Relaxed structures: GeAl2O4

One point defect at a time was put into GeAl2O4: O vacancy (site 3 of 3); Ge vacancy; Ge interstitial. The perfect cell has 42 atoms. Its lattice was held, and the atoms relaxed.

GeAl2O4 (Ama2), relaxed in HSE06:
{"group": "Ama2", "cell": {"a": 8.119, "b": 9.609, "c": 4.971}, "sites": [["Al", "8c", 0.0522, 0.3328, 0.4999], ["Ge", "4b", 0.25, 0.415, 0.0075], ["O", "4a", 0, 0, 0.9326], ["O", "4b", 0.25, 0.3125, 0.3386], ["O", "8c", 0.076, 0.2945, 0.8478]]}

GeAl2O4 (Ama2), relaxed in PBEsol:
{"group": "Ama2", "cell": {"a": 8.13, "b": 9.52, "c": 4.958}, "sites": [["Al", "8c", 0.0521, 0.3319, 0.5003], ["Ge", "4b", 0.25, 0.4223, 0.0149], ["O", "4a", 0, 0, 0.9146], ["O", "4b", 0.25, 0.3102, 0.3406], ["O", "8c", 0.0748, 0.2995, 0.8518]]}

A neutral O vacancy (site 3 of 3) in GeAl2O4 (Ama2), 42-atom cell, relaxed in HSE06:
41
Lattice="8.1191 0 0 0 -4.8046 7.4558 0 -4.8046 -7.4558" pbc="T T T"
Ge 1.967 -5.716 -4.988
Ge 6.103 -3.966 -4.937
O 2.024 -6.625 -3.302
O 6.085 -2.998 -3.283
O 0.033 -4.774 -2.805
O 4.057 -4.812 -2.836
Al 0.422 -6.393 -2.491
Al 3.636 -6.417 -2.505
Al 4.474 -3.206 -2.491
Al 7.697 -3.171 -2.48
O 6.107 -7.83 -0.814
O 0.621 -6.806 -0.773
O 3.451 -6.8 -0.775
O 4.665 -2.848 -0.762
O 7.486 -2.815 -0.752
O 2.004 -1.832 -0.755
Al 4.493 -8.023 -0.013
Al 7.703 -8.013 0.02
Ge 2.04 -5.643 0.023
Ge 6.096 -3.989 0.023
Al 3.629 -1.628 -0.001
Al 0.417 -1.655 0.131
O 4.668 -7.648 1.722
O 7.483 -7.572 1.731
O 2.023 -6.613 1.677
O 6.084 -3 1.665
O 3.424 -2.011 1.727
O 0.061 -4.735 2.144
O 4.065 -4.825 2.157
Al 7.751 -3.104 2.4
Al 0.423 -6.36 2.483
Al 3.625 -6.428 2.49
Al 4.492 -3.22 2.478
O 3.422 -6.787 4.222
O 0.603 -6.744 4.213
O 4.683 -2.836 4.202
O 7.501 -2.77 4.15
Ge 6.124 -3.961 4.96
Ge 2.007 -5.63 5.054
O 4.055 -4.826 7.131
O 0.011 -4.836 7.266

A neutral O vacancy (site 3 of 3) in GeAl2O4 (Ama2), 42-atom cell, relaxed in PBEsol:
41
Lattice="8.1305 0 0 0 -4.76 7.4366 0 -4.76 -7.4366" pbc="T T T"
Ge 1.969 -5.595 -4.946
Ge 6.113 -3.993 -4.891
O 2.023 -6.591 -3.289
O 6.093 -2.951 -3.264
O 4.057 -4.766 -2.921
O 0.04 -4.724 -2.889
Al 3.636 -6.365 -2.499
Al 0.42 -6.34 -2.484
Al 4.478 -3.17 -2.484
Al 7.71 -3.129 -2.471
O 6.116 -7.738 -0.804
O 0.611 -6.691 -0.751
O 3.465 -6.69 -0.756
O 4.662 -2.873 -0.74
O 7.507 -2.832 -0.731
O 2.007 -1.844 -0.74
Al 4.498 -7.94 -0.014
Al 7.716 -7.928 0.024
Al 3.637 -1.624 0
Ge 2.044 -5.519 0.061
Ge 6.11 -4.02 0.057
Al 0.422 -1.652 0.15
O 4.664 -7.622 1.735
O 7.497 -7.536 1.749
O 2.024 -6.578 1.683
O 6.092 -2.953 1.671
O 3.441 -1.944 1.743
O 4.063 -4.781 2.062
O 0.067 -4.686 2.052
Al 7.765 -3.056 2.392
Al 3.628 -6.378 2.487
Al 0.424 -6.304 2.48
Al 4.496 -3.184 2.473
O 3.436 -6.677 4.233
O 0.592 -6.628 4.224
O 4.676 -2.856 4.212
O 7.515 -2.785 4.155
Ge 6.13 -3.988 4.978
Ge 2.009 -5.508 5.088
O 4.059 -4.782 7.023
O 0.026 -4.791 7.175

A neutral O vacancy (site 3 of 3) in GeAl2O4 (Ama2), 42-atom cell, relaxed in r2SCAN:
41
Lattice="8.102 0 0 0 -4.7858 7.4447 0 -4.7858 -7.4447" pbc="T T T"
Ge 1.956 -5.677 -4.98
Ge 6.09 -3.973 -4.922
O 2.018 -6.607 -3.3
O 6.072 -2.978 -3.28
O 0.034 -4.752 -2.815
O 4.05 -4.793 -2.849
Al 0.421 -6.371 -2.486
Al 3.626 -6.396 -2.502
Al 4.464 -3.19 -2.487
Al 7.68 -3.152 -2.473
O 6.095 -7.789 -0.817
O 0.623 -6.766 -0.765
O 3.441 -6.761 -0.769
O 4.658 -2.852 -0.754
O 2.001 -1.83 -0.757
O 7.469 -2.814 -0.744
Al 4.485 -7.986 -0.013
Al 7.686 -7.976 0.021
Ge 2.037 -5.598 0.029
Ge 6.085 -3.997 0.028
Al 3.624 -1.626 -0.001
Al 0.419 -1.651 0.137
O 4.66 -7.631 1.725
O 7.463 -7.552 1.735
O 2.018 -6.595 1.672
O 6.071 -2.983 1.66
O 3.417 -1.993 1.729
O 4.056 -4.808 2.136
O 0.062 -4.715 2.127
Al 7.733 -3.086 2.398
Al 3.616 -6.408 2.488
Al 0.423 -6.339 2.48
Al 4.483 -3.204 2.475
O 7.481 -2.768 4.149
O 0.604 -6.703 4.214
O 3.412 -6.748 4.223
O 4.674 -2.838 4.202
Ge 6.111 -3.968 4.96
Ge 2.002 -5.583 5.054
O 4.052 -4.808 7.101
O 0.01 -4.817 7.237

A neutral Ge vacancy in GeAl2O4 (Ama2), 42-atom cell, spin-polarized, relaxed in HSE06:
41
Lattice="8.1191 0 0 0 -4.8046 7.4558 0 -4.8046 -7.4558" pbc="T T T"
Ge 6.089 -4.067 -4.912
O 6.089 -2.963 -3.32
O 2.03 -6.787 -3.121
O 4.207 -4.854 -2.721
O 7.972 -4.854 -2.721
Al 0.508 -6.402 -2.514
Al 3.551 -6.402 -2.514
Al 4.493 -3.215 -2.527
Al 7.685 -3.215 -2.527
O 6.089 -7.748 -0.778
O 4.707 -2.776 -0.791
O 7.471 -2.776 -0.791
O 2.03 -1.771 -0.813
O 0.581 -6.752 -0.726
O 3.479 -6.752 -0.726
Al 4.441 -8.016 0.01
Al 7.738 -8.016 0.01
Ge 2.03 -5.644 0.02
Ge 6.089 -3.62 0.024
Al 0.465 -1.539 0.05
Al 3.595 -1.539 0.05
O 4.661 -7.71 1.732
O 7.517 -7.71 1.732
O 2.03 -6.658 1.668
O 6.089 -3.101 1.72
O 0.453 -1.964 1.673
O 3.607 -1.964 1.673
O 4.082 -4.869 2.198
O 8.097 -4.869 2.198
Al 0.434 -6.471 2.478
Al 3.626 -6.471 2.478
Al 4.388 -3.224 2.463
Al 7.791 -3.224 2.463
O 0.634 -6.83 4.205
O 3.426 -6.83 4.205
O 4.697 -2.867 4.223
O 7.482 -2.867 4.223
Ge 2.03 -5.624 4.986
Ge 6.089 -3.674 5.037
O 4.116 -4.801 6.969
O 8.063 -4.801 6.969

A neutral Ge vacancy in GeAl2O4 (Ama2), 42-atom cell, spin-polarized, relaxed in PBEsol:
41
Lattice="8.1305 0 0 0 -4.76 7.4366 0 -4.76 -7.4366" pbc="T T T"
Ge 6.098 -4.103 -4.842
O 6.098 -2.894 -3.299
O 2.033 -6.772 -3.125
O 4.235 -4.818 -2.792
O 7.961 -4.818 -2.792
Al 0.504 -6.363 -2.516
Al 3.561 -6.363 -2.516
Al 4.503 -3.174 -2.512
Al 7.692 -3.174 -2.512
O 6.098 -7.612 -0.765
O 4.701 -2.799 -0.759
O 7.494 -2.799 -0.759
O 2.033 -1.73 -0.782
O 0.581 -6.658 -0.716
O 3.485 -6.658 -0.716
Al 4.462 -7.926 0.012
Al 7.733 -7.926 0.012
Ge 2.033 -5.539 0.045
Ge 6.098 -3.691 0.057
Al 0.444 -1.522 0.055
Al 3.622 -1.522 0.055
O 4.657 -7.684 1.749
O 7.539 -7.684 1.749
O 2.033 -6.614 1.671
O 6.098 -3.034 1.724
O 0.444 -1.869 1.71
O 3.621 -1.869 1.71
O 4.088 -4.815 2.08
O 8.108 -4.815 2.08
Al 0.43 -6.414 2.469
Al 3.635 -6.414 2.469
Al 4.4 -3.177 2.459
Al 7.796 -3.177 2.459
O 0.625 -6.717 4.213
O 3.44 -6.717 4.213
O 4.7 -2.897 4.231
O 7.496 -2.897 4.231
Ge 2.033 -5.502 4.995
Ge 6.098 -3.743 5.08
O 4.18 -4.759 6.868
O 8.016 -4.759 6.868

A neutral Ge vacancy in GeAl2O4 (Ama2), 42-atom cell, spin-polarized, relaxed in r2SCAN:
41
Lattice="8.102 0 0 0 -4.7858 7.4447 0 -4.7858 -7.4447" pbc="T T T"
Ge 6.076 -4.075 -4.897
O 6.076 -2.949 -3.315
O 2.025 -6.791 -3.126
O 4.19 -4.837 -2.733
O 7.963 -4.837 -2.733
Al 0.508 -6.391 -2.513
Al 3.543 -6.391 -2.513
Al 4.482 -3.201 -2.518
Al 7.671 -3.201 -2.518
O 6.076 -7.695 -0.778
O 4.695 -2.781 -0.78
O 7.458 -2.781 -0.78
O 2.025 -1.755 -0.812
O 0.586 -6.718 -0.721
O 3.465 -6.718 -0.721
Al 4.438 -7.979 0.01
Al 7.715 -7.979 0.01
Ge 2.025 -5.599 0.024
Ge 6.076 -3.644 0.037
Al 0.458 -1.535 0.05
Al 3.593 -1.535 0.05
O 4.652 -7.693 1.736
O 7.501 -7.693 1.736
O 2.025 -6.626 1.668
O 6.076 -3.059 1.716
O 0.462 -1.933 1.684
O 3.589 -1.933 1.684
O 4.091 -4.847 2.163
O 8.062 -4.847 2.163
Al 0.428 -6.443 2.474
Al 3.623 -6.443 2.474
Al 4.381 -3.199 2.461
Al 7.772 -3.199 2.461
O 0.63 -6.785 4.205
O 3.421 -6.785 4.205
O 4.689 -2.873 4.224
O 7.464 -2.873 4.224
Ge 2.025 -5.578 4.98
Ge 6.076 -3.702 5.045
O 4.131 -4.785 6.936
O 8.022 -4.785 6.936

A neutral Ge interstitial in GeAl2O4 (Ama2), 42-atom cell, relaxed in HSE06:
43
Lattice="8.1191 0 0 0 -4.8046 7.4558 0 -4.8046 -7.4558" pbc="T T T"
Ge 6.089 -4.038 -4.998
Ge 2.03 -5.548 -4.912
O 2.03 -6.554 -3.296
O 6.089 -2.869 -3.225
O 4.166 -4.837 -2.902
O 8.012 -4.837 -2.902
Al 4.442 -3.233 -2.462
Al 7.737 -3.233 -2.462
Al 0.434 -6.396 -2.447
Al 3.626 -6.396 -2.447
O 6.089 -7.893 -0.853
O 0.502 -6.745 -0.777
O 3.558 -6.745 -0.777
O 2.03 -1.824 -0.772
O 4.671 -2.886 -0.726
O 7.508 -2.886 -0.726
Al 4.436 -8.013 -0.045
Al 7.743 -8.013 -0.045
Ge 6.089 -4.076 -0.017
Al 0.421 -1.61 -0.006
Al 3.639 -1.61 -0.006
Ge 2.03 -5.124 0.571
O 4.662 -7.707 1.706
O 7.517 -7.707 1.706
O 0.575 -1.902 1.733
O 3.484 -1.902 1.733
O 2.03 -6.603 1.795
O 6.089 -3.261 1.752
O 0.479 -4.675 1.888
O 3.58 -4.675 1.888
Al 4.398 -3.235 2.443
Al 7.781 -3.235 2.443
Al 0.358 -6.366 2.524
Al 3.701 -6.366 2.524
Ge 6.089 -5.763 3.356
O 4.66 -2.853 4.172
O 7.518 -2.853 4.172
O 0.684 -6.857 4.253
O 3.376 -6.857 4.253
Ge 2.03 -5.666 5.009
Ge 6.089 -3.843 4.957
O 4.096 -4.84 7.056
O 8.082 -4.84 7.056

A neutral Ge interstitial in GeAl2O4 (Ama2), 42-atom cell, relaxed in PBEsol:
43
Lattice="8.1305 0 0 0 -4.76 7.4366 0 -4.76 -7.4366" pbc="T T T"
Ge 2.033 -5.444 -4.876
Ge 6.098 -4.075 -4.929
O 2.033 -6.496 -3.263
O 6.098 -2.83 -3.217
O 4.198 -4.79 -2.953
O 7.997 -4.79 -2.953
Al 4.445 -3.183 -2.454
Al 7.75 -3.183 -2.454
Al 0.424 -6.338 -2.44
Al 3.641 -6.338 -2.44
O 6.098 -7.768 -0.826
O 0.518 -6.63 -0.738
O 3.547 -6.63 -0.738
O 4.675 -2.883 -0.71
O 7.521 -2.883 -0.71
O 2.033 -1.817 -0.748
Al 4.447 -7.925 -0.028
Al 7.749 -7.925 -0.028
Ge 6.098 -4.088 0.012
Al 0.417 -1.595 0.006
Al 3.648 -1.595 0.006
Ge 2.033 -5.158 0.43
O 4.658 -7.671 1.731
O 7.538 -7.671 1.731
O 2.033 -6.593 1.753
O 0.469 -4.636 1.822
O 3.596 -4.636 1.822
O 6.098 -3.213 1.761
O 0.556 -1.84 1.757
O 3.509 -1.84 1.757
Al 4.402 -3.215 2.448
Al 7.794 -3.215 2.448
Al 0.38 -6.305 2.505
Al 3.685 -6.305 2.505
Ge 6.098 -5.715 3.292
O 4.656 -2.861 4.191
O 7.54 -2.861 4.191
O 0.692 -6.755 4.252
O 3.373 -6.755 4.252
Ge 2.033 -5.542 5.033
Ge 6.098 -3.88 4.991
O 4.105 -4.786 6.96
O 8.091 -4.786 6.96

A neutral Ge interstitial in GeAl2O4 (Ama2), 42-atom cell, relaxed in r2SCAN:
43
Lattice="8.102 0 0 0 -4.7858 7.4447 0 -4.7858 -7.4447" pbc="T T T"
Ge 6.076 -4.05 -4.984
Ge 2.025 -5.503 -4.899
O 2.025 -6.535 -3.293
O 6.076 -2.861 -3.222
O 4.163 -4.824 -2.908
O 7.99 -4.824 -2.908
Al 4.43 -3.219 -2.456
Al 7.723 -3.219 -2.456
Al 0.433 -6.379 -2.441
Al 3.618 -6.379 -2.441
O 6.076 -7.836 -0.844
O 0.515 -6.708 -0.763
O 3.536 -6.708 -0.763
O 2.025 -1.813 -0.772
O 4.662 -2.884 -0.72
O 7.491 -2.884 -0.72
Al 4.428 -7.975 -0.038
Al 7.725 -7.975 -0.038
Ge 6.076 -4.078 -0.007
Al 0.418 -1.603 -0.004
Al 3.633 -1.603 -0.004
Ge 2.025 -5.114 0.532
O 4.651 -7.69 1.714
O 7.502 -7.69 1.714
O 6.076 -3.23 1.745
O 0.575 -1.876 1.737
O 3.476 -1.876 1.737
O 2.025 -6.586 1.777
O 0.472 -4.653 1.868
O 3.579 -4.653 1.868
Al 4.388 -3.215 2.441
Al 7.765 -3.215 2.441
Al 0.361 -6.339 2.517
Al 3.69 -6.339 2.517
Ge 6.076 -5.742 3.351
O 0.689 -6.824 4.248
O 3.362 -6.824 4.248
O 4.65 -2.855 4.174
O 7.503 -2.855 4.174
Ge 2.025 -5.623 5.004
Ge 6.076 -3.856 4.971
O 4.1 -4.819 7.024
O 8.053 -4.819 7.024
